Relaxed crystal structures

HfAuIn (F-43m), relaxed in PBE:
{"group": "F-43m", "cell": {"a": 6.48}, "sites": [["Hf", "4a", 0, 0, 0], ["Au", "4c", 0.25, 0.25, 0.25], ["In", "4b", 0.5, 0.5, 0.5]]}

HfCuIn (F-43m), relaxed in PBE:
{"group": "F-43m", "cell": {"a": 6.211}, "sites": [["Hf", "4a", 0, 0, 0], ["Cu", "4c", 0.25, 0.25, 0.25], ["In", "4b", 0.5, 0.5, 0.5]]}

Hf2CuAuIn2 (P-4m2), relaxed in r2SCAN:
{"group": "P-4m2", "cell": {"a": 4.442, "c": 6.349}, "sites": [["Cu", "1a", 0, 0, 0], ["Au", "1c", 0.5, 0.5, 0.5], ["Hf", "2g", 0, 0.5, 0.2427], ["In", "2g", 0, 0.5, 0.7638]]}

Hf2AgAuIn2 (P-4m2), relaxed in r2SCAN:
{"group": "P-4m2", "cell": {"a": 4.547, "c": 6.436}, "sites": [["Ag", "1a", 0, 0, 0], ["Au", "1c", 0.5, 0.5, 0.5], ["Hf", "2g", 0, 0.5, 0.256], ["In", "2g", 0, 0.5, 0.7565]]}

Hf3CuAu2In3 (I-4m2), relaxed in r2SCAN:
{"group": "I-4m2", "cell": {"a": 4.478, "c": 19.142}, "sites": [["Cu", "2a", 0, 0, 0], ["Au", "4e", 0, 0, 0.3351], ["Hf", "4f", 0, 0.5, 0.0798], ["Hf", "2d", 0, 0.5, 0.75], ["In", "4f", 0, 0.5, 0.9215], ["In", "2c", 0, 0.5, 0.25]]}

Hf3Cu2AuIn3 (I-4m2), relaxed in r2SCAN:
{"group": "I-4m2", "cell": {"a": 4.412, "c": 18.886}, "sites": [["Au", "2a", 0, 0, 0], ["Cu", "4e", 0, 0, 0.3313], ["Hf", "4f", 0, 0.5, 0.0876], ["Hf", "2d", 0, 0.5, 0.75], ["In", "4f", 0, 0.5, 0.9112], ["In", "2c", 0, 0.5, 0.25]]}

Hf2CuAuGa2 (P-4m2), relaxed in PBE:
{"group": "P-4m2", "cell": {"a": 4.309, "c": 6.199}, "sites": [["Cu", "1a", 0, 0, 0], ["Au", "1c", 0.5, 0.5, 0.5], ["Hf", "2g", 0, 0.5, 0.2348], ["Ga", "2g", 0, 0.5, 0.7621]]}

Hf3CuAu2In3 (P-4m2), relaxed in r2SCAN:
{"group": "P-4m2", "cell": {"a": 4.478, "c": 19.145}, "sites": [["Au", "1a", 0, 0, 0], ["Cu", "2f", 0.5, 0.5, 0.1647], ["Au", "2e", 0, 0, 0.3296], ["Au", "1c", 0.5, 0.5, 0.5], ["Hf", "2g", 0, 0.5, 0.0846], ["Hf", "2g", 0, 0.5, 0.4144], ["Hf", "2g", 0, 0.5, 0.7554], ["In", "2g", 0, 0.5, 0.2429], ["In", "2g", 0, 0.5, 0.5851], ["In", "2g", 0, 0.5, 0.9135]]}
